Relaxed point defects in Al2SiO5 (P-1)

Each is one defect in a periodic cell, named by the atoms that it adds and removes. Nearby atoms may have rearranged, and its site needn't be the most stable one. Unless it was free, the lattice is the bulk crystal's, which may come from another functional.

One interstitial As atom (Al24AsO60Si12, charge -3), loosely relaxed in r2SCAN:
97
Lattice="5.5683 -2.2045 -7.5353 6.9454 6.9929 -0.0011 4.2025 -4.787 7.5352" pbc="T T T"
As 11.979 4.7 -6.3
O 10.427 1.878 -5.424
Al 9.055 0.618 -5.254
Al 6.249 0.766 -5.307
O 7.563 -0.615 -5.108
Si 10.477 3.526 -5.047
O 10.501 -0.534 -4.745
O 4.879 -0.305 -4.683
Al 6.433 -2.204 -4.483
O 9.136 3.937 -4.11
O 11.713 3.59 -3.887
O 7.86 -3.152 -3.849
O 9 0.927 -3.4
O 6.373 1.023 -3.344
O 11.902 0.964 -3.329
Al 10.484 -0.173 -2.899
Al 4.905 -0.125 -2.915
O 6.192 -1.65 -2.742
Si 7.713 1.318 -2.487
Si 13.244 1.316 -2.487
O 3.627 -1.508 -2.353
O 9.207 -1.536 -2.298
Al 9.039 4.294 -2.288
Al 4.887 -2.917 -2.174
Al 10.441 -2.931 -2.181
Al 7.715 -2.804 -2.106
O 7.694 2.913 -2.113
O 13.263 2.88 -1.964
O 4.813 2.962 -1.809
O 10.364 3.046 -1.686
O 9.06 -3.999 -1.576
O 4.777 0.45 -1.192
O 10.346 0.467 -1.152
O 13.281 0.422 -1.111
O 7.786 0.459 -1.096
O 2.177 0.466 -1.048
O 13.114 -2.239 -0.651
Al 14.629 -1.059 -0.669
Al 9.194 -0.95 -0.567
Al 3.555 -0.949 -0.603
Si 4.811 1.943 -0.514
Si 10.358 1.961 -0.478
O 6.325 4.697 -0.534
O 8.93 4.909 -0.546
Si 9.02 -5.191 -0.357
O 5.004 -2.161 -0.416
O 7.626 -2.097 -0.416
O 10.633 -2.079 -0.363
O 10.442 -4.749 0.413
O 6.135 2.122 0.393
O 11.693 2.219 0.402
O 7.625 -4.812 0.487
Si 6.304 -1.908 0.513
Si 12.034 -1.789 0.533
O 9.065 2.132 0.486
O 3.535 2.188 0.478
Si 7.626 5.127 0.512
Al 7.575 0.965 0.635
Al 13.044 0.964 0.612
Al 2.105 0.989 0.702
O 13.733 -0.854 0.995
O 8.908 -0.378 1.115
O 3.85 -0.314 1.062
O 6.4 -0.419 1.154
O 11.584 -0.277 1.152
O 1.8 -0.868 1.504
O 7.616 3.927 1.694
O 6.261 -2.965 1.77
O 11.921 -2.922 1.776
O 3.424 -2.877 2.038
O 9.018 -2.826 2.034
Al 8.991 2.795 2.238
Al 6.232 2.909 2.249
Al 11.771 2.958 2.236
Al 7.621 -4.183 2.287
Si 3.341 -1.232 2.39
O 7.484 1.539 2.379
O 13.039 1.57 2.364
Si 9.002 -1.26 2.484
O 10.475 1.699 2.754
Al 6.121 0.135 2.893
Al 11.776 0.173 2.905
O 4.733 -0.999 3.348
O 10.334 -0.979 3.369
O 7.692 -0.931 3.391
O 7.532 -3.824 4.139
O 8.915 3.152 4.062
O 4.933 -3.803 4.172
Al 10.418 2.042 4.553
O 6.146 0.529 4.718
O 11.722 0.566 4.71
Si 6.254 -3.486 5.064
O 9.15 0.641 5.083
Al 7.634 -0.576 5.191
Al 10.45 -0.726 5.276
O 6.268 -1.898 5.44
O 10.246 2.661 6.197

One interstitial As atom (Al24AsO60Si12, charge -1), loosely relaxed in r2SCAN:
97
Lattice="5.5683 -2.2045 -7.5353 6.9454 6.9929 -0.0011 4.2025 -4.787 7.5352" pbc="T T T"
O 6.416 -2.595 -6.442
O 7.702 1.82 -5.675
O 10.415 1.878 -5.455
O 7.506 -0.635 -5.26
Al 9.049 0.534 -5.259
Al 6.218 0.782 -5.224
Si 10.396 3.477 -5.048
Al 6.212 -2.023 -4.685
O 4.984 -0.587 -4.749
O 10.554 -0.563 -4.699
O 11.764 3.774 -4.215
O 7.711 -3.081 -4.136
O 9.135 3.857 -4.095
O 8.987 0.898 -3.417
O 6.371 0.964 -3.34
O 11.909 0.976 -3.344
Al 4.934 -0.217 -2.92
Al 10.492 -0.164 -2.873
O 6.168 -1.67 -2.8
O 11.701 -1.733 -2.703
Si 7.715 1.308 -2.49
Si 13.254 1.296 -2.491
O 3.668 -1.636 -2.37
Al 10.299 -2.932 -2.263
Al 7.584 -2.68 -2.266
O 9.144 -1.515 -2.348
Al 11.827 4.016 -2.28
Al 9.075 4.237 -2.265
O 7.724 2.899 -2.086
O 13.194 2.886 -2.092
O 8.751 -3.964 -1.832
O 5.001 3.017 -1.685
O 10.407 2.978 -1.745
O 4.885 0.391 -1.166
O 10.326 0.466 -1.152
O 2.377 0.185 -1.144
O 13.32 0.418 -1.118
O 7.778 0.473 -1.077
As 11.287 -4.238 -0.648
Al 3.624 -1.063 -0.624
Al 9.052 -0.88 -0.592
Al 14.713 -0.936 -0.603
Si 8.838 -4.971 -0.528
O 7.577 -2.074 -0.46
O 13.233 -2.083 -0.481
Si 4.971 1.896 -0.496
Si 10.377 1.946 -0.471
O 9.025 4.782 -0.455
O 5.006 -2.208 -0.381
O 6.398 4.879 -0.396
O 10.398 -1.882 -0.162
O 7.506 -4.869 0.436
O 11.695 2.148 0.436
O 6.28 2.175 0.421
Si 11.867 -2.008 0.477
Si 6.309 -1.929 0.545
O 9.099 2.149 0.517
Si 7.731 5.062 0.495
O 9.814 -4.431 0.639
Al 2.229 0.851 0.59
Al 13.087 0.918 0.622
O 3.781 1.997 0.586
Al 7.615 0.974 0.686
O 3.423 -0.52 1.116
O 14.545 -0.425 1.118
O 11.989 -0.464 1.178
O 6.319 -0.416 1.2
O 8.863 -0.359 1.153
O 6.293 -2.999 1.791
O 7.695 4.027 1.775
O 3.462 -2.921 2.124
Al 7.672 -4.303 2.233
O 8.964 -2.837 2.252
Al 9.043 2.739 2.304
Al 6.263 2.928 2.252
Al 11.829 2.895 2.26
O 13.056 1.512 2.377
O 7.523 1.585 2.425
Si 3.438 -1.337 2.533
Si 9.02 -1.238 2.529
O 10.527 1.661 2.818
Al 11.824 0.137 2.915
Al 6.22 0.166 2.966
O 4.775 -1.023 3.412
O 10.389 -0.961 3.371
O 7.772 -0.76 3.436
O 7.616 -4.137 4.049
O 8.981 3.131 4.13
O 5.012 -3.826 4.213
Al 10.508 2.066 4.651
O 11.803 0.548 4.772
Si 6.421 -3.664 5.033
O 6.898 -2.128 5.222
O 9.248 0.679 5.183
Al 10.53 -0.687 5.324
Al 7.752 -0.524 5.276
O 10.327 2.685 6.415

One interstitial As atom (Al24AsO60Si12, charge +1), loosely relaxed in r2SCAN:
97
Lattice="5.5683 -2.2045 -7.5353 6.9454 6.9929 -0.0011 4.2025 -4.787 7.5352" pbc="T T T"
O 6.237 -2.701 -6.451
O 10.503 1.949 -5.505
O 7.161 -0.863 -5.254
Al 9.024 1.057 -5.277
Si 10.384 3.55 -5.054
O 4.847 -0.554 -4.752
Al 6.082 -2.174 -4.663
As 8.982 -1.111 -4.63
O 9.069 3.855 -4.154
O 7.618 -3.301 -4.097
O 11.689 3.759 -4.14
O 6.433 0.934 -3.399
O 12.019 1.052 -3.378
O 9.126 1.171 -3.337
Al 4.917 -0.163 -2.926
O 6.161 -1.691 -2.817
Al 10.756 -0.085 -2.81
O 9.205 -1.485 -2.499
Si 13.349 1.329 -2.492
Si 7.737 1.353 -2.493
O 3.611 -1.558 -2.404
Al 10.488 -2.958 -2.26
Al 7.602 -2.807 -2.277
Al 9.028 4.246 -2.299
Al 4.875 -2.918 -2.197
O 7.65 2.926 -2.058
O 13.242 2.895 -2.011
O 9.012 -3.96 -1.773
O 4.834 2.98 -1.709
O 10.406 3.01 -1.745
O 4.777 0.416 -1.151
O 2.192 0.407 -1.15
O 10.41 0.427 -1.123
O 13.362 0.432 -1.118
O 7.817 0.455 -1.116
Al 3.522 -0.986 -0.671
Al 9.088 -0.923 -0.664
Al 14.695 -0.956 -0.64
Si 8.987 -5.046 -0.529
O 7.611 -2.097 -0.542
O 10.502 -2.126 -0.478
Si 4.805 1.908 -0.457
Si 10.415 1.956 -0.49
O 8.96 4.839 -0.541
O 4.986 -2.14 -0.422
O 13.17 -2.132 -0.445
O 6.32 4.799 -0.434
O 10.329 -4.809 0.341
Si 11.822 -1.87 0.428
O 6.15 2.122 0.443
O 11.75 2.18 0.393
Si 7.673 5.004 0.434
O 7.709 -4.85 0.457
Si 6.325 -1.921 0.47
Al 1.878 0.901 0.526
O 3.497 2.113 0.534
O 9.12 2.127 0.466
Al 7.629 0.964 0.634
Al 13.161 0.988 0.609
O 3.259 -0.521 1.027
O 8.943 -0.459 1.09
O 11.904 -0.396 1.12
O 14.497 -0.408 1.088
O 6.392 -0.43 1.163
O 6.321 -2.995 1.714
O 11.754 -2.951 1.7
O 7.716 3.968 1.705
O 3.481 -2.884 2.064
O 9.014 -2.908 2.052
Al 10.352 -4.116 2.195
Al 6.355 2.902 2.214
Al 11.829 2.949 2.222
Al 7.631 -4.249 2.27
Al 9.095 2.752 2.256
O 7.64 1.538 2.375
O 13.084 1.556 2.364
Si 3.442 -1.278 2.525
Si 9.041 -1.322 2.484
O 10.551 1.666 2.763
Al 11.77 0.185 2.89
O 5.294 1.565 2.904
Al 6.372 0.068 2.956
O 10.379 -1.002 3.344
O 4.881 -1.111 3.383
O 7.78 -0.968 3.457
O 7.624 -3.841 4.107
O 9.044 3.139 4.114
O 4.988 -3.794 4.163
Al 10.519 2.045 4.608
O 11.746 0.548 4.732
O 6.25 0.507 4.824
Si 6.332 -3.484 5.015
O 9.183 0.644 5.157
Al 10.451 -0.712 5.297
Al 7.702 -0.581 5.318
O 6.325 -1.91 5.501
O 10.356 2.637 6.366

One interstitial As atom (Al24AsO60Si12, charge +3), loosely relaxed in r2SCAN:
97
Lattice="5.5683 -2.2045 -7.5353 6.9454 6.9929 -0.0011 4.2025 -4.787 7.5352" pbc="T T T"
O 6.357 -2.599 -6.367
Al 9.094 0.47 -5.354
O 10.367 1.932 -5.356
O 7.521 -0.663 -5.15
Si 10.429 3.548 -5
O 4.964 -0.538 -4.725
Al 6.245 -2.067 -4.634
O 7.711 -3.144 -4.078
O 11.772 3.866 -4.099
O 9.149 3.994 -4.04
As 7.682 2.354 -3.565
O 8.883 0.697 -3.403
O 11.93 1.046 -3.356
O 6.455 0.861 -3.265
Al 4.773 -0.074 -2.93
Al 10.62 -0.113 -2.896
O 11.706 -1.634 -2.767
O 6.45 -1.484 -2.761
Si 7.652 -0.212 -2.597
Si 13.272 1.318 -2.49
O 3.691 -1.507 -2.352
O 8.973 -1.464 -2.383
Al 10.492 -2.951 -2.252
Al 7.688 -2.93 -2.195
Al 9.053 4.429 -2.187
Al 11.784 4.035 -2.149
O 13.226 2.923 -2.047
O 7.683 3.09 -1.966
O 9.072 -4.005 -1.739
O 4.86 3.045 -1.748
O 10.35 3.023 -1.74
O 10.342 0.413 -1.157
O 4.806 0.451 -1.172
O 2.229 0.443 -1.124
O 13.342 0.473 -1.09
O 7.764 0.243 -1.039
Al 3.609 -0.915 -0.581
Al 14.667 -0.901 -0.599
Si 9.017 -5.078 -0.481
O 10.542 -2.146 -0.463
O 13.189 -2.086 -0.489
Al 9.139 -0.992 -0.511
Si 10.347 1.93 -0.498
Si 4.858 1.957 -0.519
O 7.648 -2.221 -0.427
O 5.024 -2.135 -0.43
O 9.011 4.941 -0.441
O 6.339 4.903 -0.345
O 10.37 -4.87 0.38
O 6.168 2.185 0.404
O 11.694 2.164 0.394
O 7.736 -4.85 0.5
Si 6.341 -1.93 0.509
Si 11.882 -1.909 0.451
O 3.55 2.109 0.453
O 9.057 2.115 0.473
Si 7.701 5.094 0.521
Al 2.043 0.937 0.601
Al 7.57 0.973 0.611
Al 13.134 0.998 0.629
O 3.372 -0.403 1.135
O 14.502 -0.4 1.145
O 6.358 -0.423 1.158
O 8.96 -0.441 1.172
O 11.915 -0.442 1.198
O 11.856 -3.091 1.605
O 6.299 -2.98 1.764
O 7.674 4.021 1.757
Al 10.402 -4.15 2.066
O 3.441 -2.87 2.055
O 9.073 -2.895 2.14
Al 6.263 2.942 2.217
Al 11.795 2.978 2.22
Al 7.631 -4.22 2.261
Al 9.02 2.753 2.26
O 7.511 1.564 2.383
O 13.064 1.592 2.372
Si 3.433 -1.295 2.515
Si 8.997 -1.295 2.548
O 4.981 1.681 2.785
O 10.51 1.702 2.781
Al 6.224 0.176 2.905
Al 11.766 0.322 2.91
O 4.765 -0.953 3.394
O 10.363 -0.953 3.433
O 7.718 -0.899 3.458
O 7.577 -3.825 4.088
O 8.984 3.178 4.114
O 4.954 -3.733 4.176
Al 10.474 2.121 4.624
O 11.746 0.653 4.765
Si 6.3 -3.452 5.041
O 9.174 0.72 5.182
Al 7.685 -0.511 5.281
O 6.331 -1.869 5.485
Al 10.444 -0.557 5.461
O 10.346 2.639 6.392

One interstitial As atom (Al24AsO60Si12, charge +5), loosely relaxed in r2SCAN:
97
Lattice="5.5683 -2.2045 -7.5353 6.9454 6.9929 -0.0011 4.2025 -4.787 7.5352" pbc="T T T"
O 6.374 -2.624 -6.39
O 10.392 1.914 -5.515
As 9.134 0.656 -5.417
O 7.733 -0.549 -5.099
Si 10.32 3.561 -5.044
O 5.066 -0.586 -4.763
O 10.438 -0.404 -4.788
Al 6.044 -2.266 -4.673
O 7.75 -3.071 -4.115
O 11.661 3.718 -4.135
O 9.046 3.856 -4.115
O 8.933 0.925 -3.457
O 6.504 0.892 -3.368
O 11.969 1.007 -3.421
Al 7.752 -0.66 -3.242
O 6.31 -1.65 -2.857
Al 4.826 -0.137 -2.95
Al 10.695 -0.135 -2.878
O 9.138 -1.49 -2.462
Si 13.312 1.263 -2.527
O 3.685 -1.54 -2.413
Si 7.709 1.565 -2.445
Al 10.521 -2.96 -2.308
Al 9.056 4.376 -2.293
Al 7.684 -3.043 -2.182
Al 11.798 4.018 -2.169
O 13.224 2.86 -2.081
O 7.688 3.063 -2.006
O 4.899 3.012 -1.79
O 10.358 2.993 -1.766
O 9.125 -4.02 -1.739
O 4.833 0.445 -1.191
O 10.362 0.417 -1.185
O 7.793 0.464 -1.23
O 13.378 0.428 -1.128
O 2.283 0.47 -1.148
Al 14.725 -0.93 -0.655
O 7.65 -2.132 -0.552
Al 9.179 -0.994 -0.608
Al 3.602 -0.947 -0.637
Si 4.909 1.951 -0.559
Si 9.098 -5.101 -0.476
O 10.585 -2.165 -0.479
O 5.024 -2.146 -0.464
O 13.23 -2.131 -0.515
Si 10.4 1.937 -0.498
O 9.026 4.927 -0.513
O 6.363 4.86 -0.418
O 10.447 -4.868 0.437
Si 6.354 -1.936 0.448
Si 11.925 -1.863 0.391
O 6.189 2.161 0.399
O 11.75 2.175 0.361
Si 7.718 5.056 0.441
O 7.793 -4.857 0.463
O 9.09 2.103 0.46
O 3.563 2.18 0.46
Al 2.036 0.88 0.568
Al 7.625 0.945 0.616
Al 13.177 0.999 0.588
O 8.945 -0.451 1.077
O 3.376 -0.38 1.088
O 6.385 -0.423 1.089
O 11.935 -0.412 1.112
O 14.522 -0.416 1.095
O 6.34 -2.985 1.7
O 11.949 -3.002 1.702
O 7.716 4.015 1.719
O 3.479 -2.871 2.021
O 9.081 -2.902 2.047
Al 10.421 -4.064 2.13
Al 7.656 -4.227 2.219
Al 9.091 2.746 2.24
Al 6.354 2.93 2.191
Al 11.846 2.948 2.196
O 13.118 1.561 2.337
O 7.503 1.521 2.371
Si 3.468 -1.299 2.457
Si 9.066 -1.302 2.483
O 10.555 1.688 2.743
Al 6.34 0.044 2.868
Al 11.776 0.212 2.875
O 10.411 -1 3.344
O 4.807 -0.941 3.318
O 7.778 -0.952 3.411
O 7.647 -3.855 4.049
O 5.011 -3.739 4.133
O 9.032 3.17 4.08
Al 10.545 2.104 4.588
O 6.187 0.56 4.685
O 11.775 0.623 4.718
Si 6.361 -3.457 4.987
O 9.198 0.699 5.124
Al 7.733 -0.532 5.235
Al 10.468 -0.596 5.278
O 6.372 -1.868 5.431
O 10.418 2.624 6.375

One interstitial As atom (Al24AsO60Si12, charge -2, atomic moments summing to 0.7 μB), loosely relaxed in r2SCAN:
97
Lattice="5.5683 -2.2045 -7.5353 6.9454 6.9929 -0.0011 4.2025 -4.787 7.5352" pbc="T T T"
As 12.091 4.69 -6.354
O 10.427 1.916 -5.44
Al 6.235 0.738 -5.277
Al 9.056 0.625 -5.243
O 7.555 -0.624 -5.091
Si 10.541 3.542 -5.031
O 10.5 -0.521 -4.746
O 4.891 -0.368 -4.655
Al 6.407 -2.158 -4.412
O 9.177 3.939 -4.133
O 7.836 -3.15 -3.852
O 11.761 3.654 -3.88
O 8.997 0.94 -3.401
O 6.361 1.02 -3.334
O 11.894 0.986 -3.348
Al 10.483 -0.164 -2.899
Al 4.896 -0.122 -2.884
O 11.704 -1.676 -2.804
O 6.199 -1.634 -2.682
Si 7.708 1.319 -2.486
Si 13.24 1.325 -2.503
O 3.628 -1.512 -2.341
O 9.181 -1.533 -2.324
Al 9.044 4.284 -2.298
Al 10.405 -2.941 -2.249
Al 4.887 -2.913 -2.132
Al 7.701 -2.806 -2.101
O 7.69 2.915 -2.121
O 13.261 2.882 -1.953
O 10.369 3.03 -1.694
O 9.051 -4.011 -1.611
O 4.771 0.455 -1.168
O 10.343 0.444 -1.145
O 13.266 0.423 -1.14
O 7.782 0.456 -1.094
O 2.181 0.47 -1.044
Al 14.588 -1.03 -0.728
O 13.091 -2.177 -0.561
Al 3.541 -0.949 -0.598
Al 9.129 -0.94 -0.598
O 6.297 4.702 -0.554
O 8.931 4.893 -0.552
Si 10.359 1.945 -0.483
Si 4.809 1.952 -0.504
Si 9.051 -5.163 -0.382
O 4.982 -2.164 -0.385
O 7.613 -2.109 -0.41
O 10.525 -2.133 -0.39
O 10.457 -4.736 0.414
O 6.139 2.13 0.393
O 11.696 2.184 0.402
O 7.675 -4.841 0.503
Si 6.297 -1.913 0.527
Si 11.862 -1.905 0.493
O 9.067 2.123 0.483
O 3.537 2.209 0.492
Si 7.615 5.081 0.468
Al 7.573 0.966 0.64
Al 13.09 0.977 0.59
Al 2.139 0.989 0.711
O 14.084 -0.578 0.977
O 8.921 -0.396 1.113
O 11.752 -0.387 1.134
O 3.791 -0.299 1.072
O 6.389 -0.418 1.156
O 1.732 -0.842 1.5
O 7.617 3.918 1.677
O 6.267 -2.98 1.772
O 11.885 -2.952 1.776
O 3.414 -2.867 2.038
O 9.011 -2.854 2.062
Al 8.992 2.787 2.234
Al 6.23 2.912 2.239
Al 11.77 2.957 2.234
Al 7.625 -4.206 2.301
Si 3.322 -1.229 2.405
O 7.481 1.536 2.382
O 13.036 1.57 2.357
Si 8.991 -1.275 2.49
O 10.483 1.691 2.746
Al 6.133 0.144 2.895
Al 11.804 0.159 2.888
O 4.725 -0.99 3.342
O 10.341 -0.983 3.349
O 7.686 -0.934 3.402
O 7.537 -3.834 4.146
O 8.918 3.154 4.055
O 4.932 -3.801 4.181
Al 10.423 2.043 4.549
O 11.723 0.556 4.696
Si 6.259 -3.484 5.069
O 9.123 0.633 5.069
Al 7.615 -0.575 5.219
Al 10.44 -0.729 5.257
O 6.257 -1.889 5.45
O 8.99 -1.811 5.742
O 10.221 2.652 6.217

One interstitial As atom (Al24AsO60Si12, atomic moments summing to 0.6 μB), loosely relaxed in r2SCAN:
97
Lattice="5.5683 -2.2045 -7.5353 6.9454 6.9929 -0.0011 4.2025 -4.787 7.5352" pbc="T T T"
O 6.408 -2.673 -6.399
Al 6.209 0.704 -5.316
O 7.501 -0.664 -5.176
Al 8.981 0.535 -5.234
O 9.894 2.141 -5.195
Si 10.281 3.695 -4.961
O 4.939 -0.545 -4.774
Al 6.234 -2.057 -4.635
O 11.716 3.83 -4.204
O 7.75 -3.116 -4.115
O 9.069 4.13 -4.019
O 8.954 0.799 -3.405
O 6.337 0.975 -3.356
O 11.944 1.038 -3.358
Al 4.911 -0.168 -2.939
Al 10.495 -0.16 -2.923
O 6.196 -1.658 -2.807
O 11.741 -1.632 -2.811
Si 7.697 1.261 -2.501
Si 13.294 1.349 -2.5
O 9.203 -1.568 -2.398
O 3.666 -1.528 -2.376
Al 7.689 -2.727 -2.282
Al 4.904 -2.901 -2.231
Al 10.462 -2.919 -2.225
O 7.742 2.862 -2.183
Al 9.057 4.299 -2.215
O 13.273 2.931 -2.099
O 9.034 -4.017 -1.754
O 4.823 2.987 -1.783
O 10.433 2.995 -1.776
O 4.765 0.397 -1.196
O 10.394 0.422 -1.161
O 2.218 0.436 -1.102
O 7.843 0.384 -1.123
O 13.301 0.525 -1.088
Al 9.105 -0.96 -0.653
O 12.955 -1.997 -0.566
Al 3.648 -0.942 -0.615
Al 14.475 -0.841 -0.607
O 6.89 4.539 -0.558
Si 9.002 -5.058 -0.477
O 7.627 -2.134 -0.496
Si 4.845 1.888 -0.533
Si 10.412 1.937 -0.516
O 5.036 -2.154 -0.418
O 10.449 -2.164 -0.392
O 9.248 4.85 -0.428
O 6.283 1.938 0.153
O 10.345 -4.87 0.404
O 11.719 2.208 0.409
O 7.708 -4.795 0.48
Si 6.351 -1.93 0.492
Si 11.762 -1.886 0.515
O 3.558 2.11 0.485
O 9.134 2.106 0.481
Al 7.653 0.917 0.61
Al 2.03 0.957 0.613
Al 13.112 1.06 0.65
Si 7.969 5.001 0.551
As 5.453 4.222 0.67
O 3.408 -0.413 1.122
O 8.938 -0.447 1.104
O 6.384 -0.437 1.161
O 11.86 -0.385 1.191
O 14.391 -0.244 1.16
O 11.763 -3.013 1.704
O 6.323 -2.967 1.764
O 7.951 4.003 1.855
O 3.524 -2.875 2.108
O 9.013 -2.886 2.097
Al 7.659 -4.219 2.275
Al 4.901 -4.012 2.286
Al 9.135 2.701 2.288
O 7.564 1.544 2.359
O 13.069 1.631 2.388
Al 6.421 2.956 2.353
Si 3.479 -1.284 2.51
Si 9.01 -1.295 2.508
O 5.018 1.755 2.74
O 10.553 1.682 2.818
Al 6.23 0.174 2.896
Al 11.766 0.232 2.943
O 4.819 -0.963 3.364
O 10.351 -0.958 3.369
O 7.736 -0.889 3.437
O 7.606 -3.856 4.111
O 4.969 -3.771 4.227
O 9.009 3.089 4.155
Al 10.517 2.042 4.701
O 11.735 0.598 4.786
Si 6.336 -3.473 5.054
Al 10.509 -0.757 5.255
Al 7.659 -0.528 5.273
O 9.218 0.633 5.278
O 6.315 -1.876 5.473
O 10.308 2.6 6.457

One interstitial As atom (Al24AsO60Si12, charge +2, atomic moments summing to 0.7 μB), loosely relaxed in r2SCAN:
97
Lattice="5.5683 -2.2045 -7.5353 6.9454 6.9929 -0.0011 4.2025 -4.787 7.5352" pbc="T T T"
O 6.335 -2.599 -6.377
Al 6.228 0.672 -5.376
Al 9.107 0.423 -5.34
O 10.376 1.924 -5.339
O 7.496 -0.702 -5.179
Si 10.424 3.544 -4.992
O 4.949 -0.535 -4.715
Al 6.241 -2.071 -4.642
O 7.703 -3.166 -4.084
O 11.768 3.866 -4.097
O 9.154 4.059 -4.045
O 8.948 0.366 -3.483
As 7.894 2.4 -3.455
O 11.94 1.03 -3.37
O 6.485 0.806 -3.29
Al 10.636 -0.136 -2.923
Al 4.79 -0.044 -2.93
O 11.696 -1.638 -2.764
O 6.453 -1.534 -2.755
Si 7.656 -0.256 -2.626
Si 13.27 1.31 -2.489
O 8.984 -1.603 -2.304
O 3.697 -1.48 -2.346
Al 7.688 -2.967 -2.181
Al 4.847 -2.934 -2.153
Al 10.458 -2.943 -2.24
Al 9.043 4.486 -2.174
O 13.212 2.91 -2.043
O 7.672 3.213 -1.88
O 9.066 -4.049 -1.728
O 10.361 3.049 -1.738
O 10.346 0.408 -1.182
O 4.808 0.465 -1.172
O 7.779 0.211 -1.07
O 2.222 0.466 -1.125
O 13.34 0.472 -1.085
Al 3.616 -0.893 -0.575
Al 14.662 -0.907 -0.595
Si 9.02 -5.087 -0.45
O 13.183 -2.09 -0.477
Al 9.139 -1.028 -0.513
Si 10.351 1.927 -0.524
Si 4.863 1.976 -0.528
O 7.633 -2.256 -0.404
O 10.552 -2.164 -0.422
O 5.018 -2.126 -0.424
O 6.323 4.91 -0.359
O 9.019 4.981 -0.433
O 10.358 -4.844 0.417
O 3.556 2.115 0.449
O 6.19 2.186 0.372
O 11.693 2.161 0.38
O 7.728 -4.859 0.513
Si 6.335 -1.932 0.515
Si 11.89 -1.929 0.488
O 9.066 2.111 0.45
Si 7.685 5.1 0.501
Al 2.021 0.951 0.597
Al 7.587 0.961 0.583
Al 13.124 0.993 0.638
O 3.368 -0.388 1.137
O 6.35 -0.419 1.142
O 8.925 -0.445 1.148
O 14.494 -0.409 1.149
O 11.911 -0.442 1.2
O 11.895 -3.092 1.658
O 7.678 4.022 1.735
O 6.293 -2.974 1.773
O 3.442 -2.859 2.034
O 9.075 -2.874 2.167
Al 9.027 2.757 2.24
Al 6.282 2.931 2.19
Al 11.794 2.984 2.217
Al 7.635 -4.217 2.268
O 7.545 1.563 2.357
O 13.05 1.602 2.369
Si 3.428 -1.291 2.509
Si 8.979 -1.263 2.553
O 5.059 1.646 2.71
O 10.51 1.744 2.77
Al 6.221 0.167 2.889
Al 11.721 0.312 2.91
O 4.757 -0.954 3.39
O 7.669 -0.907 3.45
O 10.261 -0.784 3.417
O 7.572 -3.812 4.095
O 8.984 3.192 4.111
O 4.949 -3.707 4.175
Al 10.472 2.144 4.624
O 11.737 0.706 4.756
Si 6.293 -3.432 5.039
O 9.141 0.746 5.187
Al 7.664 -0.501 5.28
Al 10.419 -0.541 5.39
O 6.312 -1.854 5.493
O 9.044 -1.732 5.772
O 10.347 2.636 6.409

One interstitial As atom (Al24AsO60Si12, charge +4, atomic moments summing to 0.9 μB), loosely relaxed in r2SCAN:
97
Lattice="5.5683 -2.2045 -7.5353 6.9454 6.9929 -0.0011 4.2025 -4.787 7.5352" pbc="T T T"
O 6.356 -2.593 -6.361
Al 9.113 0.453 -5.361
O 10.379 1.908 -5.384
O 7.53 -0.643 -5.147
Si 10.432 3.51 -5.017
O 4.966 -0.54 -4.723
O 10.538 -0.52 -4.715
Al 6.235 -2.062 -4.631
O 7.71 -3.122 -4.071
O 9.079 3.846 -4.052
O 11.744 3.869 -4.094
As 7.661 2.35 -3.599
O 8.843 0.826 -3.434
O 11.936 1.049 -3.351
O 6.468 0.933 -3.315
Al 4.752 -0.092 -2.934
Al 10.655 -0.127 -2.874
O 11.724 -1.649 -2.758
O 6.44 -1.427 -2.774
Si 7.651 -0.179 -2.604
Si 13.281 1.324 -2.489
O 3.668 -1.524 -2.365
O 8.973 -1.389 -2.416
Al 10.514 -2.97 -2.252
Al 7.687 -2.913 -2.201
Al 9.054 4.414 -2.172
O 13.228 2.935 -2.053
Al 11.769 4.019 -2.141
O 7.678 3.05 -2.011
O 9.074 -3.983 -1.74
O 4.87 3.042 -1.745
O 10.337 3.016 -1.735
O 4.803 0.448 -1.184
O 10.34 0.419 -1.157
O 2.23 0.432 -1.123
O 13.347 0.472 -1.09
O 7.757 0.273 -1.049
Al 3.602 -0.922 -0.579
Al 14.67 -0.897 -0.595
Si 9.023 -5.067 -0.484
O 10.543 -2.145 -0.455
O 13.187 -2.095 -0.47
Al 9.138 -0.975 -0.517
Si 10.342 1.931 -0.486
Si 4.854 1.952 -0.518
O 7.65 -2.199 -0.448
O 5.023 -2.132 -0.441
O 9.005 4.928 -0.435
O 6.345 4.902 -0.334
O 10.385 -4.851 0.375
O 3.536 2.123 0.447
O 6.158 2.178 0.414
O 11.692 2.171 0.401
O 7.741 -4.851 0.498
Si 6.341 -1.929 0.5
Si 11.878 -1.88 0.455
O 9.051 2.115 0.481
Si 7.704 5.095 0.537
Al 2.045 0.932 0.6
Al 7.564 0.976 0.614
Al 13.136 1.009 0.623
O 3.372 -0.401 1.137
O 6.366 -0.428 1.161
O 8.973 -0.443 1.175
O 11.908 -0.417 1.19
O 14.493 -0.407 1.155
O 11.852 -3.016 1.714
O 6.299 -2.986 1.752
O 7.674 4.023 1.772
Al 10.389 -4.16 2.06
O 3.438 -2.868 2.066
O 9.063 -2.911 2.117
Al 6.269 2.935 2.225
Al 11.794 2.983 2.224
Al 7.626 -4.224 2.257
Al 9.018 2.753 2.267
O 7.506 1.557 2.39
O 13.069 1.575 2.38
Si 3.434 -1.291 2.522
Si 8.998 -1.322 2.532
O 10.505 1.691 2.789
Al 6.235 0.165 2.91
Al 11.757 0.336 2.896
O 4.768 -0.953 3.401
O 10.424 -1.048 3.412
O 7.75 -0.901 3.464
O 7.577 -3.831 4.081
O 8.99 3.176 4.119
O 4.956 -3.745 4.178
Al 10.475 2.121 4.63
O 11.753 0.619 4.756
Si 6.304 -3.464 5.041
O 9.187 0.709 5.185
Al 7.696 -0.523 5.29
O 6.345 -1.881 5.485
Al 10.448 -0.559 5.495
O 10.353 2.645 6.396
